Relaxed structures: Fm-3m KI(100) on C2/c ZnSiO3(110)

4 cells of KI(100) on 3 of ZnSiO3(110), with [001] along [1-12]; the film is strained by +4.8% and −1.2% in the plane and −0.1% along its normal. The learned potential PET-MAD placed the film on the substrate, for up to three pairs of terminations. DFT then relaxed up to 6 Å on each side of the interface, with the rest of the substrate held and the rest of the film rigid, and the same atoms of each slab alone.

The interface (24 I, 24 K, 108 O, 36 Si and 36 Zn atoms), relaxed in r2SCAN+rVV10:
228
Lattice="3.5407 6.426 0 -12.3102 6.426 0 0 0 51.2" pbc="T T F"
O -4.948 5.266 6.545
O 0.336 5.266 6.545
O -6.691 11.692 6.545
O 0.412 2.439 7.048
O -6.615 8.865 7.048
O -1.331 8.865 7.048
Zn -10.884 6.942 7.188
Zn -5.601 6.942 7.188
Zn -0.317 6.942 7.188
Si -4.854 4.017 7.519
Si 0.43 4.017 7.519
Si -6.597 10.443 7.519
O -7.288 6.35 7.968
O -2.004 6.35 7.968
O 3.279 6.35 7.968
Zn -0.992 1.724 8.218
Zn -8.019 8.149 8.218
Zn -2.735 8.149 8.218
O -6.226 3.978 8.521
O -0.942 3.978 8.521
O -3.572 4.188 8.538
O 1.712 4.188 8.538
O -7.969 10.404 8.521
O -5.315 10.614 8.538
Si -7.483 5.01 8.831
Si -2.2 5.01 8.831
O -9.776 7.514 8.751
O -4.492 7.514 8.751
O 0.792 7.514 8.751
Si -9.226 11.436 8.831
O 0.555 2.017 10.25
O -6.472 8.443 10.25
O -1.188 8.443 10.25
Si -10.223 7.824 10.272
Si -4.939 7.824 10.272
Si 0.345 7.825 10.272
O -7.592 5.383 10.405
O -2.309 5.383 10.405
O -9.335 11.809 10.405
O -2.068 2.472 10.79
O -9.095 8.898 10.79
O -3.811 8.898 10.79
Zn -9.195 4.825 11.242
Zn -3.911 4.825 11.242
Zn 1.373 4.825 11.242
Si -0.554 2.445 11.402
O -10.201 6.607 11.354
O -4.918 6.607 11.354
O 0.366 6.607 11.354
Si -7.581 8.871 11.402
Si -2.297 8.871 11.402
O -5.468 3.924 11.907
O -0.184 3.924 11.907
O -7.211 10.35 11.907
Zn -6.55 5.697 12.116
Zn -1.266 5.697 12.116
Zn -8.293 12.123 12.116
O -0.499 1.278 12.534
O -7.525 7.704 12.534
O -2.242 7.704 12.534
O -8.216 5.031 13.033
O -2.933 5.031 13.033
O 2.351 5.031 13.033
Zn -9.192 7.038 13.451
Zn -3.908 7.038 13.451
Zn 1.376 7.038 13.451
O -3.247 2.385 13.66
O -10.274 8.811 13.66
O -4.99 8.811 13.66
O -10.858 6.125 14.121
O -5.574 6.125 14.121
O -0.291 6.125 14.121
Si -2.938 3.879 14.187
Si -9.965 10.305 14.187
Si -4.681 10.305 14.187
Zn 0.477 1.469 14.304
Zn -6.55 7.895 14.304
Zn -1.266 7.895 14.304
O -6.755 3.898 14.902
O -1.471 3.898 14.902
O -8.498 10.325 14.902
O -1.083 0.829 15.223
O -8.11 7.255 15.223
O -2.826 7.255 15.223
O -4.113 4.26 15.262
O 1.171 4.26 15.262
Si -5.58 4.975 15.279
Si -0.296 4.975 15.279
O -5.856 10.686 15.262
Si -7.323 11.401 15.279
Si -1.392 1.363 16.714
O -2.859 2.078 16.731
Si -8.419 7.789 16.714
Si -3.135 7.789 16.714
O -9.885 8.504 16.731
O -4.602 8.504 16.731
O -5.889 5.509 16.77
O -0.605 5.509 16.77
O -7.632 11.935 16.77
O -0.217 2.44 17.091
O -7.244 8.866 17.091
O -1.96 8.866 17.091
Zn -7.449 4.87 17.689
Zn -2.165 4.87 17.689
Zn -9.192 11.296 17.689
Si -4.034 2.46 17.806
Si 1.25 2.46 17.806
Si -5.777 8.886 17.806
O -8.424 6.64 17.872
O -3.141 6.64 17.872
O 2.143 6.64 17.872
O -3.725 3.953 18.333
O 1.559 3.953 18.333
O -5.468 10.379 18.333
Zn -10.091 5.726 18.542
Zn -4.807 5.726 18.542
Zn 0.477 5.726 18.542
O -11.066 7.733 18.96
O -5.782 7.733 18.96
O -0.499 7.733 18.96
O -6.473 5.06 19.459
O -1.189 5.06 19.459
O -8.216 11.486 19.459
Zn -0.422 0.641 19.877
Zn -7.449 7.067 19.877
Zn -2.165 7.067 19.877
O -1.534 2.413 20.043
O -3.267 8.848 20.062
O -8.51 8.852 20.081
O 1.451 6.135 20.527
Si -6.481 3.901 20.607
Si -1.213 3.892 20.584
O -9.075 6.168 20.637
O -3.828 6.155 20.621
Si -8.193 10.339 20.619
Zn -10.063 7.93 20.715
Zn -4.795 7.94 20.747
Zn 0.486 7.917 20.729
O -4.99 3.877 21.278
O 0.27 3.879 21.268
O -6.73 10.371 21.346
Si 1.442 4.96 21.648
O -11.62 7.255 21.59
O -1.066 7.257 21.596
O -6.361 7.38 21.635
O -7.608 4.306 21.744
O -2.35 4.293 21.712
Si -3.852 4.962 21.729
O -9.393 10.71 21.679
Si -9.1 5.007 21.786
O -1.217 1.962 22.986
Si 0.305 1.354 23.064
O 1.03 5.448 23.138
Si -1.451 7.706 23.098
O -2.931 8.401 23.064
Si -6.709 7.802 23.155
O -8.159 8.581 23.167
O -4.269 5.359 23.251
O -9.44 5.459 23.306
O -10.874 8.911 23.463
O -3.833 2.327 23.604
Zn -0.629 4.778 23.736
O -5.494 8.73 23.729
Zn -5.984 4.807 23.901
O -6.881 6.499 24.097
O -1.521 6.46 24.133
Si -2.299 2.309 24.206
O -12.044 6.644 24.214
Si -9.394 8.963 24.197
Zn -7.503 11.385 24.168
Si -3.962 8.687 24.342
O -1.903 3.812 24.65
O -9.102 10.49 24.676
Zn 2.054 5.821 24.789
O -7.135 3.743 24.887
Zn -3.237 5.733 24.935
Zn -8.496 6.254 25.092
O -2.177 1.18 25.34
O -9.416 7.924 25.409
O -3.706 7.578 25.473
K -1.046 7.438 26.627
K 0.04 1.5 26.735
I -6.516 11.489 26.9
I 0.901 4.803 27.113
I -3.786 4.317 27.163
K -8.801 9.225 27.512
K -3.724 9.672 27.466
I -6.562 6.949 27.641
I -0.319 1.527 30.364
K -9.538 6.211 30.548
I -1.735 6.526 30.484
K -3.411 3.263 30.561
K 1.261 4.852 30.653
K -5.141 7.481 30.688
I -6.777 4.182 30.804
I -8.014 9.614 30.78
K -0.481 1.452 34.123
I -3.559 3.058 34.123
K -6.637 4.665 34.123
I 1.289 4.665 34.123
I -9.714 6.271 34.123
K -1.789 6.271 34.123
I -4.866 7.878 34.123
K -7.944 9.485 34.123
I -0.481 1.452 37.626
K -3.559 3.058 37.626
I -6.637 4.665 37.626
K 1.289 4.665 37.626
K -9.714 6.271 37.626
I -1.789 6.271 37.626
K -4.866 7.878 37.626
I -7.944 9.485 37.626
K -0.47 1.458 41.134
I -3.564 3.052 41.118
K -6.626 4.671 41.134
I 1.284 4.659 41.118
I -9.719 6.265 41.118
K -1.778 6.278 41.134
I -4.871 7.872 41.118
K -7.933 9.491 41.134
I -0.479 1.451 44.636
K -3.555 3.06 44.594
I -6.634 4.664 44.636
K 1.293 4.667 44.594
K -9.71 6.273 44.594
I -1.786 6.271 44.636
K -4.862 7.88 44.594
I -7.941 9.484 44.636

The strained slab of Fm-3m KI(100) alone (24 I and 24 K atoms), relaxed in r2SCAN+rVV10:
48
Lattice="3.5407 6.426 0 -12.3102 6.426 0 0 0 30.72" pbc="T T F"
I -3.576 2.993 6.595
I 1.268 4.599 6.604
I -9.731 6.204 6.603
I -4.884 7.823 6.611
K -0.495 1.385 6.666
K -6.66 4.586 6.663
K -1.809 6.209 6.665
K -7.969 9.409 6.664
I -0.508 1.396 10.126
K -3.583 2.996 10.091
I -6.663 4.608 10.127
K 1.264 4.605 10.105
K -9.737 6.212 10.105
I -1.815 6.214 10.128
K -4.899 7.816 10.107
I -7.974 9.428 10.128
K -0.503 1.393 13.613
I -3.58 3 13.613
K -6.658 4.606 13.613
I 1.268 4.606 13.613
I -9.736 6.213 13.613
K -1.81 6.213 13.613
I -4.888 7.819 13.613
K -7.965 9.426 13.613
I -0.503 1.393 17.115
K -3.58 3 17.115
I -6.658 4.606 17.115
K 1.268 4.606 17.115
K -9.736 6.213 17.115
I -1.81 6.213 17.115
K -4.888 7.819 17.115
I -7.965 9.426 17.115
K -0.492 1.399 20.623
I -3.585 2.994 20.607
K -6.647 4.612 20.623
I 1.262 4.6 20.607
I -9.741 6.207 20.607
K -1.799 6.219 20.623
I -4.893 7.813 20.607
K -7.954 9.432 20.623
I -0.5 1.393 24.125
K -3.576 3.002 24.084
I -6.656 4.606 24.125
K 1.272 4.608 24.084
K -9.732 6.215 24.084
I -1.808 6.212 24.125
K -4.884 7.821 24.084
I -7.963 9.425 24.125
